Relaxed structures from a DFT study of interstitial Fe at the extrinsic stacking fault on (111) in Ge (Fd-3m)

They can include metastable forms, forms that only their symmetry keeps from distorting, and reference structures, such as a clean host or a free molecule. Many lattices were held, and may come from another functional. Learned potentials proposed many of the starting structures, and made any amorphous part.

A periodic cell with the fault and a point defect at one site (1 Fe and 168 Ge atoms, net moment 2 μB), relaxed in r2SCAN:
169
Lattice="12.0491 -6.9566 0 0 13.9131 0 0 0 22.9983" pbc="T T T"
Ge 10.038 -3.479 2.435
Ge 4.016 0 2.435
Ge 8.031 -0.001 2.435
Ge 12.047 0 2.438
Ge 2.008 3.478 2.435
Ge 6.023 3.478 2.438
Ge 10.04 3.476 2.435
Ge 4.015 6.956 2.436
Ge 8.03 6.957 2.435
Ge 12.048 6.956 2.432
Ge 2.006 10.433 2.435
Ge 6.023 10.434 2.438
Ge 2.008 -1.16 3.248
Ge -0.001 2.319 3.248
Ge 10.039 5.796 3.248
Ge 8.032 -4.638 3.257
Ge 6.024 -1.159 3.254
Ge 10.039 -1.16 3.255
Ge 4.016 2.319 3.256
Ge 8.032 2.318 3.254
Ge 2.008 5.797 3.254
Ge 6.023 5.797 3.254
Ge -0.001 9.275 3.257
Ge 4.015 9.274 3.255
Ge 12.048 -4.642 5.705
Ge 6.023 -1.16 5.713
Ge 10.038 -1.159 5.713
Ge 4.015 2.319 5.716
Ge 8.031 2.317 5.713
Ge 12.047 2.317 5.717
Ge 2.007 5.797 5.713
Ge 6.021 5.797 5.713
Ge 10.042 5.798 5.706
Ge 4.014 9.273 5.714
Ge 8.03 9.275 5.716
Ge 2.003 12.755 5.706
Ge 10.043 -5.799 6.528
Ge 8.031 -2.319 6.538
Ge 12.047 -2.323 6.527
Ge 2.005 1.158 6.529
Ge 6.024 1.159 6.538
Ge 10.04 1.159 6.539
Ge 4.015 4.638 6.538
Ge 8.034 4.639 6.527
Ge 2.007 8.115 6.539
Ge 6.023 8.116 6.539
Ge -0.001 11.597 6.529
Ge 4.012 11.595 6.528
Ge 10.011 -5.78 8.996
Ge 4.035 -2.328 9.008
Ge 8.025 -2.32 9.019
Ge 2.033 1.175 8.998
Ge 6.027 1.165 9.018
Ge 10.04 1.153 9.02
Ge 4.022 4.638 9.019
Ge 8.014 4.628 9.008
Ge 0 4.661 9.008
Ge 2.004 8.111 9.019
Ge 6.018 8.12 9.02
Ge -0.001 11.561 8.997
Ge 12.046 -4.609 9.825
Ge 6.025 -1.15 9.845
Ge 10.03 -1.164 9.845
Ge 4.024 2.324 9.848
Ge 8.037 2.313 9.844
Ge 12.045 2.305 9.848
Ge 2.016 5.794 9.844
Ge 6.021 5.804 9.844
Ge 10.017 5.784 9.825
Ge 4.006 9.27 9.844
Ge 8.018 9.28 9.848
Ge 2.03 12.739 9.826
Fe 0 0.002 10.612
Ge 8.026 -4.633 12.298
Ge 2.029 -1.171 12.309
Ge 6.026 -1.156 12.299
Ge 10.038 -1.159 12.299
Ge 0 2.343 12.308
Ge 4.023 2.323 12.297
Ge 8.035 2.317 12.298
Ge 2.011 5.797 12.298
Ge 6.024 5.801 12.298
Ge 10.021 5.786 12.307
Ge 0 9.268 12.298
Ge 4.015 9.274 12.298
Ge 6.018 -3.475 13.12
Ge 10.029 -3.477 13.119
Ge 0 0.001 13.133
Ge 4.022 0.009 13.12
Ge 8.032 0.001 13.123
Ge 2.018 3.479 13.119
Ge 6.029 3.482 13.12
Ge 10.045 3.469 13.119
Ge -0.001 6.95 13.12
Ge 4.016 6.957 13.123
Ge 8.027 6.966 13.119
Ge 2.003 10.425 13.119
Ge 6.023 -3.478 15.601
Ge 10.037 -3.476 15.599
Ge 0 0.001 15.621
Ge 4.02 0.002 15.599
Ge 8.033 0 15.602
Ge 2.011 3.48 15.599
Ge 6.025 3.479 15.6
Ge 10.04 3.475 15.598
Ge -0.001 6.956 15.6
Ge 4.016 6.957 15.602
Ge 8.029 6.959 15.599
Ge 2.007 10.431 15.599
Ge 8.032 -4.637 16.424
Ge 2.015 -1.163 16.42
Ge 6.026 -1.159 16.423
Ge 10.041 -1.159 16.423
Ge 0 2.328 16.42
Ge 4.018 2.32 16.423
Ge 8.033 2.319 16.422
Ge 2.009 5.798 16.422
Ge 6.024 5.798 16.423
Ge 10.034 5.794 16.419
Ge 0 9.275 16.423
Ge 4.017 9.276 16.423
Ge 8.031 -4.638 18.881
Ge 2.009 -1.161 18.879
Ge 6.024 -1.16 18.881
Ge 10.04 -1.16 18.881
Ge -0.001 2.321 18.879
Ge 4.017 2.32 18.881
Ge 8.032 2.319 18.88
Ge 12.048 2.317 18.881
Ge 2.007 5.797 18.88
Ge 6.024 5.797 18.881
Ge 10.038 5.796 18.879
Ge 4.015 9.275 18.881
Ge 10.041 -5.797 19.696
Ge 4.017 -2.319 19.7
Ge 8.032 -2.319 19.698
Ge 2.009 1.16 19.695
Ge 6.025 1.159 19.698
Ge 10.04 1.159 19.698
Ge 0 4.639 19.7
Ge 4.016 4.639 19.698
Ge 8.031 4.637 19.7
Ge 2.008 8.116 19.698
Ge 6.023 8.116 19.699
Ge 0 11.594 19.695
Ge 4.015 -2.32 22.159
Ge 8.031 -2.319 22.157
Ge 2.007 1.159 22.154
Ge 6.024 1.159 22.157
Ge 10.039 1.158 22.157
Ge -0.001 4.638 22.159
Ge 4.016 4.638 22.157
Ge 8.031 4.637 22.159
Ge 12.048 4.637 22.155
Ge 2.006 8.115 22.157
Ge 6.022 8.116 22.157
Ge 10.039 8.115 22.155
Ge 6.024 -3.478 22.978
Ge 10.039 -3.479 22.975
Ge -0.001 0 22.972
Ge 4.016 0.001 22.974
Ge 8.032 0 22.975
Ge 2.009 3.478 22.974
Ge 6.024 3.478 22.977
Ge 10.04 3.477 22.975
Ge -0.001 6.956 22.977
Ge 4.015 6.956 22.976
Ge 8.031 6.958 22.975
Ge 2.007 10.434 22.975

A periodic cell with the fault and a point defect at one site (1 Fe and 168 Ge atoms, net moment 2 μB), relaxed in r2SCAN:
169
Lattice="12.0491 -6.9566 0 0 13.9131 0 0 0 22.9983" pbc="T T T"
Ge 12.045 -6.955 2.429
Ge 6.012 -3.472 2.425
Ge 10.034 -3.474 2.43
Ge 4.011 0.001 2.434
Ge 8.027 0.002 2.436
Ge 12.045 -0.007 2.429
Ge 2.007 3.481 2.431
Ge 6.027 3.484 2.429
Ge 10.037 3.477 2.431
Ge 4.011 6.96 2.436
Ge 8.025 6.959 2.43
Ge 2.004 10.437 2.434
Ge 8.018 -4.63 3.233
Ge 12.045 -4.634 3.24
Ge 4.021 2.325 3.238
Ge 12.046 2.311 3.238
Ge 10.036 5.799 3.24
Ge 2.002 -1.156 3.251
Ge 6.019 -1.157 3.253
Ge 10.034 -1.157 3.253
Ge 8.03 2.32 3.253
Ge 2.006 5.798 3.253
Ge 6.019 5.801 3.253
Ge 4.011 9.278 3.254
Ge 8.005 -4.622 5.684
Ge 12.04 -4.638 5.693
Ge 6.019 -1.153 5.712
Ge 10.032 -1.156 5.712
Ge 4.026 2.33 5.692
Ge 8.03 2.318 5.712
Ge 12.043 2.304 5.691
Ge 2.007 5.799 5.712
Ge 6.017 5.802 5.712
Ge 10.036 5.804 5.693
Ge 4.008 9.276 5.713
Ge 1.995 12.76 5.709
Ge 10.014 -5.781 6.484
Ge 4.006 -2.313 6.52
Ge 8.024 -2.317 6.535
Ge 12.044 -2.32 6.514
Ge 2.015 1.181 6.5
Ge 6.02 1.164 6.537
Ge 10.039 1.162 6.539
Ge 4.013 4.638 6.539
Ge 8.032 4.643 6.515
Ge 12.033 4.621 6.5
Ge 2.002 8.117 6.537
Ge 6.019 8.122 6.535
Ge 10.041 -5.796 8.948
Ge 4.006 -2.311 8.996
Ge 8.028 -2.336 9.018
Ge 12.028 -2.278 8.988
Ge 6.046 1.147 9.019
Ge 10.045 1.167 9.021
Ge 2.06 1.261 8.962
Ge 11.985 4.537 8.962
Ge 4.011 4.629 9.022
Ge 7.988 4.637 8.989
Ge 2.028 8.104 9.019
Ge 6.034 8.126 9.017
Fe 0.016 -0.01 9.445
Ge 6.018 -1.17 9.841
Ge 10.018 -1.15 9.837
Ge 8.04 2.327 9.837
Ge 2.004 5.787 9.837
Ge 6.003 5.81 9.838
Ge 4.021 9.287 9.839
Ge 4.058 2.318 9.865
Ge 0.054 2.419 9.881
Ge 9.983 5.702 9.881
Ge 0.019 9.236 9.867
Ge 8.056 9.258 9.854
Ge 2.027 12.738 9.891
Ge 8.047 -4.646 12.308
Ge 2.035 -1.175 12.336
Ge 6.032 -1.163 12.297
Ge 10.044 -1.159 12.294
Ge 0.01 2.338 12.327
Ge 4.017 2.313 12.317
Ge 8.036 2.318 12.294
Ge 2.011 5.796 12.295
Ge 6.026 5.795 12.295
Ge 10.03 5.78 12.328
Ge 0.006 9.278 12.318
Ge 4.024 9.272 12.296
Ge 6.032 -3.483 13.118
Ge 10.042 -3.472 13.136
Ge 0.007 -0.004 13.105
Ge 4.034 -0.004 13.144
Ge 8.037 -0.001 13.117
Ge 2.018 3.486 13.143
Ge 6.028 3.477 13.122
Ge 10.039 3.465 13.143
Ge 0.002 6.953 13.122
Ge 4.019 6.953 13.117
Ge 8.027 6.951 13.136
Ge 2.02 10.42 13.144
Ge 6.027 -3.481 15.601
Ge 10.039 -3.476 15.612
Ge 0 -0.001 15.591
Ge 4.025 0 15.618
Ge 8.033 -0.001 15.599
Ge 2.017 3.48 15.618
Ge 6.029 3.478 15.603
Ge 10.043 3.468 15.618
Ge 0.001 6.951 15.603
Ge 4.017 6.955 15.598
Ge 8.029 6.956 15.613
Ge 2.012 10.426 15.618
Ge 8.033 -4.638 16.43
Ge 2.009 -1.16 16.421
Ge 6.031 -1.163 16.428
Ge 10.041 -1.157 16.427
Ge 0.003 2.317 16.422
Ge 4.024 2.32 16.434
Ge 8.033 2.315 16.429
Ge 2.012 5.799 16.429
Ge 6.022 5.796 16.427
Ge 10.043 5.795 16.422
Ge 0.003 9.268 16.434
Ge 4.023 9.271 16.428
Ge 8.032 -4.638 18.886
Ge 2.006 -1.159 18.877
Ge 6.026 -1.162 18.884
Ge 10.04 -1.159 18.882
Ge 0 2.316 18.879
Ge 4.018 2.319 18.888
Ge 8.031 2.316 18.885
Ge 2.008 5.798 18.884
Ge 6.023 5.796 18.883
Ge 10.042 5.797 18.879
Ge 0 9.272 18.888
Ge 4.018 9.273 18.884
Ge 10.041 -5.798 19.698
Ge 4.014 -2.318 19.694
Ge 8.034 -2.319 19.701
Ge 2.008 1.159 19.698
Ge 6.025 1.157 19.703
Ge 10.04 1.158 19.702
Ge 0 4.636 19.695
Ge 4.016 4.639 19.702
Ge 8.034 4.638 19.695
Ge 2.01 8.116 19.703
Ge 6.025 8.115 19.701
Ge 0 11.594 19.698
Ge 10.038 -5.796 22.156
Ge 4.01 -2.316 22.15
Ge 8.029 -2.318 22.157
Ge 12.047 -2.321 22.151
Ge 2.006 1.16 22.155
Ge 6.022 1.159 22.159
Ge 10.038 1.158 22.158
Ge 4.015 4.64 22.158
Ge 8.032 4.639 22.152
Ge 12.046 4.637 22.155
Ge 2.006 8.116 22.159
Ge 6.021 8.117 22.157
Ge 12.047 -6.956 22.971
Ge 6.017 -3.474 22.968
Ge 10.038 -3.476 22.972
Ge 4.014 0.001 22.974
Ge 8.03 0.001 22.977
Ge 12.047 -0.003 22.971
Ge 2.007 3.48 22.972
Ge 6.026 3.481 22.971
Ge 10.038 3.478 22.972
Ge 4.014 6.958 22.977
Ge 8.029 6.957 22.972
Ge 2.006 10.436 22.974

A periodic cell with the fault and a point defect at one site (1 Fe and 168 Ge atoms, net moment 2 μB), relaxed in r2SCAN:
169
Lattice="12.0491 -6.9566 0 0 13.9131 0 0 0 22.9983" pbc="T T T"
Fe 4.016 2.319 0.794
Ge 6.028 -3.477 2.441
Ge 10.039 -3.48 2.441
Ge 8.04 -0.004 2.441
Ge 10.042 3.476 2.441
Ge 0.002 6.96 2.441
Ge 4.016 6.967 2.441
Ge 8.03 6.96 2.441
Ge 12.041 6.953 2.441
Ge 2.005 10.436 2.441
Ge 4.016 -0.024 2.454
Ge 1.986 3.492 2.455
Ge 6.044 3.491 2.455
Ge 8.033 -4.637 3.261
Ge 12.042 -4.646 3.259
Ge 6.037 -1.159 3.258
Ge 10.048 -1.162 3.26
Ge 4.016 2.32 3.281
Ge 8.039 2.31 3.258
Ge 2.014 5.809 3.259
Ge 6.02 5.808 3.258
Ge 10.034 5.794 3.259
Ge 0 9.276 3.261
Ge 4.017 9.284 3.259
Ge 1.996 12.754 3.259
Ge 8.032 -4.638 5.718
Ge 12.044 -4.638 5.716
Ge 6.027 -1.162 5.716
Ge 10.041 -1.16 5.718
Ge 4.016 2.319 5.739
Ge 8.037 2.319 5.716
Ge 2.007 5.802 5.717
Ge 6.026 5.802 5.716
Ge 10.04 5.797 5.718
Ge -0.001 9.275 5.719
Ge 4.016 9.276 5.718
Ge 2.005 12.75 5.716
Ge 10.039 -5.797 6.541
Ge 4.017 -2.317 6.537
Ge 8.035 -2.32 6.541
Ge 2.001 1.155 6.539
Ge 6.033 1.156 6.539
Ge 10.043 1.159 6.541
Ge 0.001 4.638 6.537
Ge 4.017 4.647 6.539
Ge 8.032 4.638 6.537
Ge 12.048 4.637 6.541
Ge 2.008 8.119 6.541
Ge 6.025 8.119 6.541
Ge 10.041 -5.797 9.02
Ge 4.017 -2.319 9.018
Ge 8.033 -2.319 9.02
Ge 2.006 1.158 9.02
Ge 6.027 1.159 9.02
Ge 10.041 1.159 9.02
Ge 0 4.638 9.018
Ge 4.017 4.64 9.02
Ge 8.033 4.638 9.017
Ge 2.008 8.116 9.02
Ge 6.024 8.117 9.02
Ge 0 11.594 9.02
Ge 8.032 -4.638 9.84
Ge 12.048 -4.637 9.841
Ge 2.008 -1.161 9.841
Ge 6.023 -1.16 9.841
Ge 10.04 -1.16 9.841
Ge 4.016 2.319 9.837
Ge 8.033 2.32 9.84
Ge 2.006 5.797 9.841
Ge 6.025 5.797 9.84
Ge 10.04 5.797 9.84
Ge -0.001 9.275 9.84
Ge 4.015 9.275 9.841
Ge 8.033 -4.637 12.293
Ge 2.009 -1.161 12.294
Ge 6.025 -1.16 12.294
Ge 10.041 -1.159 12.294
Ge -0.001 2.32 12.294
Ge 4.017 2.32 12.292
Ge 8.034 2.32 12.294
Ge 2.007 5.798 12.294
Ge 6.027 5.798 12.294
Ge 10.042 5.798 12.294
Ge 0 9.275 12.294
Ge 4.017 9.276 12.294
Ge 10.039 -3.478 13.116
Ge 0.001 0 13.113
Ge 4.016 0 13.114
Ge 8.032 0.001 13.113
Ge 12.047 0.001 13.116
Ge 2.008 3.478 13.114
Ge 6.024 3.479 13.114
Ge 10.042 3.479 13.116
Ge 4.016 6.956 13.113
Ge 8.034 6.958 13.116
Ge 2.007 10.433 13.116
Ge 6.024 10.433 13.116
Ge 10.039 -3.478 15.595
Ge 0 0 15.592
Ge 4.016 -0.001 15.594
Ge 8.031 0 15.592
Ge 12.047 0.001 15.595
Ge 2.006 3.479 15.594
Ge 6.026 3.479 15.594
Ge 10.042 3.479 15.595
Ge 4.015 6.956 15.593
Ge 8.033 6.958 15.595
Ge 2.007 10.434 15.595
Ge 6.023 10.433 15.595
Ge 8.033 -4.637 16.419
Ge 12.048 -4.638 16.415
Ge 2.008 -1.16 16.415
Ge 6.025 -1.16 16.415
Ge 10.039 -1.159 16.417
Ge 4.017 2.32 16.413
Ge 8.035 2.319 16.415
Ge 2.007 5.799 16.415
Ge 6.025 5.8 16.415
Ge 10.042 5.798 16.417
Ge 0 9.276 16.419
Ge 4.016 9.274 16.417
Ge 8.031 -4.637 18.879
Ge 2.005 -1.158 18.873
Ge 6.025 -1.158 18.872
Ge 10.04 -1.159 18.875
Ge -0.001 2.317 18.873
Ge 4.016 2.319 18.87
Ge 8.032 2.317 18.872
Ge 2.009 5.799 18.873
Ge 6.022 5.798 18.872
Ge 10.04 5.798 18.875
Ge -0.001 9.275 18.879
Ge 4.015 9.276 18.876
Ge 10.041 -5.797 19.697
Ge 4.016 -2.315 19.688
Ge 8.032 -2.317 19.697
Ge 2.011 1.162 19.686
Ge 6.021 1.162 19.686
Ge 10.04 1.159 19.697
Ge 0.002 4.637 19.688
Ge 4.016 4.635 19.685
Ge 8.03 4.637 19.688
Ge 2.008 8.116 19.697
Ge 6.023 8.116 19.697
Ge -0.001 11.595 19.697
Ge 12.029 -2.309 22.148
Ge 1.988 1.149 22.14
Ge 6.045 1.146 22.139
Ge 8.048 4.647 22.148
Ge 4.014 4.665 22.139
Ge 4.014 11.573 22.148
Ge 8.036 -2.316 22.156
Ge 10.043 1.158 22.157
Ge 12.044 4.639 22.156
Ge 2.01 8.119 22.157
Ge 6.023 8.121 22.157
Ge 10.039 8.113 22.156
Ge 6.032 -3.474 22.98
Ge 10.037 -3.485 22.98
Ge 4.017 -0.024 22.967
Ge 8.042 -0.002 22.985
Ge 1.987 3.493 22.968
Ge 6.043 3.491 22.967
Ge 10.043 3.473 22.98
Ge 0.005 6.962 22.98
Ge 4.018 6.968 22.985
Ge 8.028 6.963 22.98
Ge 12.042 6.954 22.985
Ge 1.999 10.436 22.98

A periodic cell with the fault and a point defect at one site (1 Fe and 168 Ge atoms, net moment 2 μB), relaxed in r2SCAN:
169
Lattice="12.0491 -6.9566 0 0 13.9131 0 0 0 22.9983" pbc="T T T"
Ge 3.968 -0.105 0.021
Ge 8.02 0.013 -0.001
Ge 2 3.493 0.03
Ge 6.077 3.577 0.021
Ge 4.001 7.001 0.011
Ge 12.011 6.957 0.009
Ge 6.022 -3.477 2.437
Ge 10.035 -3.473 2.439
Ge 12.042 0.004 2.438
Ge 10.04 3.482 2.437
Ge 8.03 6.958 2.437
Ge 2.006 10.438 2.436
Ge 12.047 -6.95 2.464
Ge 4.006 -0.018 2.47
Ge 8.021 0.008 2.456
Ge 1.983 3.495 2.479
Ge 6.035 3.497 2.47
Ge 4.011 6.957 2.466
Ge 4.01 2.324 3.247
Ge 8.029 -4.635 3.256
Ge 12.032 -4.632 3.283
Ge 6.023 -1.165 3.275
Ge 10.036 -1.155 3.26
Ge 8.038 2.326 3.275
Ge 12.047 2.323 3.256
Ge 1.996 5.812 3.284
Ge 6.027 5.811 3.282
Ge 10.036 5.799 3.263
Ge 4.014 9.283 3.263
Ge 1.998 12.747 3.282
Ge 8.03 -4.637 5.717
Ge 12.038 -4.637 5.735
Ge 6.023 -1.161 5.729
Ge 10.036 -1.157 5.719
Ge 4.013 2.32 5.711
Ge 8.034 2.321 5.729
Ge 12.046 2.32 5.716
Ge 2.002 5.807 5.735
Ge 6.02 5.807 5.734
Ge 10.034 5.797 5.722
Ge 4.013 9.281 5.722
Ge 1.997 12.751 5.734
Ge 4.012 -2.316 6.547
Ge 8.032 -2.32 6.544
Ge 12.043 -2.314 6.546
Ge 2.005 1.163 6.541
Ge 6.022 1.162 6.54
Ge 10.042 1.16 6.543
Ge 4.012 4.639 6.541
Ge 8.029 4.641 6.546
Ge 12.04 4.636 6.547
Ge 2.006 8.125 6.547
Ge 6.022 8.125 6.547
Ge 10.033 8.115 6.548
Ge 4.014 -2.318 9.023
Ge 8.032 -2.319 9.022
Ge 12.045 -2.317 9.023
Ge 2.006 1.161 9.02
Ge 6.022 1.16 9.02
Ge 10.04 1.159 9.021
Ge 4.013 4.638 9.02
Ge 8.03 4.639 9.023
Ge 12.044 4.637 9.024
Ge 2.005 8.12 9.024
Ge 6.022 8.12 9.024
Ge 10.036 8.115 9.024
Ge 8.029 -4.637 9.842
Ge 12.045 -4.638 9.84
Ge 6.022 -1.159 9.841
Ge 10.038 -1.159 9.842
Ge 4.013 2.319 9.84
Ge 8.03 2.318 9.841
Ge 12.045 2.318 9.842
Ge 2.005 5.798 9.84
Ge 6.021 5.798 9.84
Ge 10.037 5.797 9.843
Ge 4.013 9.277 9.842
Ge 2.004 12.753 9.841
Ge 8.033 -4.637 12.292
Ge 2.009 -1.161 12.294
Ge 6.025 -1.161 12.294
Ge 10.041 -1.16 12.292
Ge 0 2.319 12.293
Ge 4.017 2.319 12.293
Ge 8.034 2.319 12.293
Ge 2.007 5.797 12.293
Ge 6.026 5.797 12.293
Ge 10.043 5.798 12.292
Ge 0 9.274 12.292
Ge 4.017 9.274 12.291
Ge 10.039 -3.478 13.112
Ge 0 -0.001 13.111
Ge 4.017 0 13.113
Ge 8.034 -0.002 13.111
Ge 12.047 0 13.112
Ge 2.008 3.477 13.114
Ge 6.024 3.477 13.113
Ge 10.043 3.479 13.111
Ge 4.016 6.955 13.11
Ge 8.035 6.958 13.11
Ge 2.007 10.43 13.11
Ge 6.024 10.431 13.11
Ge 10.039 -3.479 15.59
Ge 0.003 -0.003 15.588
Ge 4.02 -0.001 15.592
Ge 8.038 -0.004 15.587
Ge 2.01 3.476 15.593
Ge 6.027 3.476 15.592
Ge 10.048 3.48 15.587
Ge -0.001 6.958 15.59
Ge 4.019 6.954 15.586
Ge 8.041 6.959 15.586
Ge 2.01 10.426 15.586
Ge 6.026 10.426 15.587
Ge 8.035 -4.638 16.417
Ge 12.047 -4.639 16.405
Ge 6.03 -1.168 16.399
Ge 10.045 -1.161 16.414
Ge 4.019 2.319 16.422
Ge 8.042 2.318 16.399
Ge 2.009 5.799 16.404
Ge 6.035 5.8 16.399
Ge 10.047 5.798 16.412
Ge 0.002 9.275 16.417
Ge 4.019 9.27 16.411
Ge 2.012 12.744 16.399
Ge 6.039 -1.173 18.85
Ge 8.036 -4.641 18.878
Ge 12.046 -4.643 18.859
Ge 10.048 -1.163 18.874
Ge 4.024 2.315 18.886
Ge 8.051 2.314 18.851
Ge 2.012 5.804 18.858
Ge 6.036 5.805 18.851
Ge 10.048 5.797 18.871
Ge 0.005 9.274 18.878
Ge 4.021 9.269 18.87
Ge 2.007 12.74 18.85
Ge 10.044 -5.8 19.697
Ge 4.024 -2.319 19.667
Ge 8.041 -2.321 19.695
Ge 1.999 1.14 19.662
Ge 6.05 1.145 19.655
Ge 10.048 1.156 19.694
Ge 0.014 4.631 19.677
Ge 8.036 4.632 19.669
Ge 4.028 4.657 19.663
Ge 2.013 8.116 19.697
Ge 6.028 8.114 19.697
Ge 0.004 11.594 19.697
Ge 1.96 1.059 22.111
Ge 6.034 1.148 22.104
Ge 0.015 4.627 22.135
Ge 8.075 4.639 22.125
Ge 4.071 4.744 22.111
Ge 4.036 11.55 22.122
Ge 10.024 -5.786 22.158
Ge 8.038 -2.304 22.157
Ge 10.036 1.152 22.156
Ge 1.99 8.126 22.159
Ge 6.025 8.109 22.159
Ge 0.007 11.603 22.16
Fe 4.013 2.321 22.565
Ge 6.046 -3.488 22.973
Ge 10.049 -3.469 22.976
Ge 12.047 -0.013 22.975
Ge 10.061 3.468 22.974
Ge 8.029 6.949 22.972
Ge 2.012 10.443 22.972
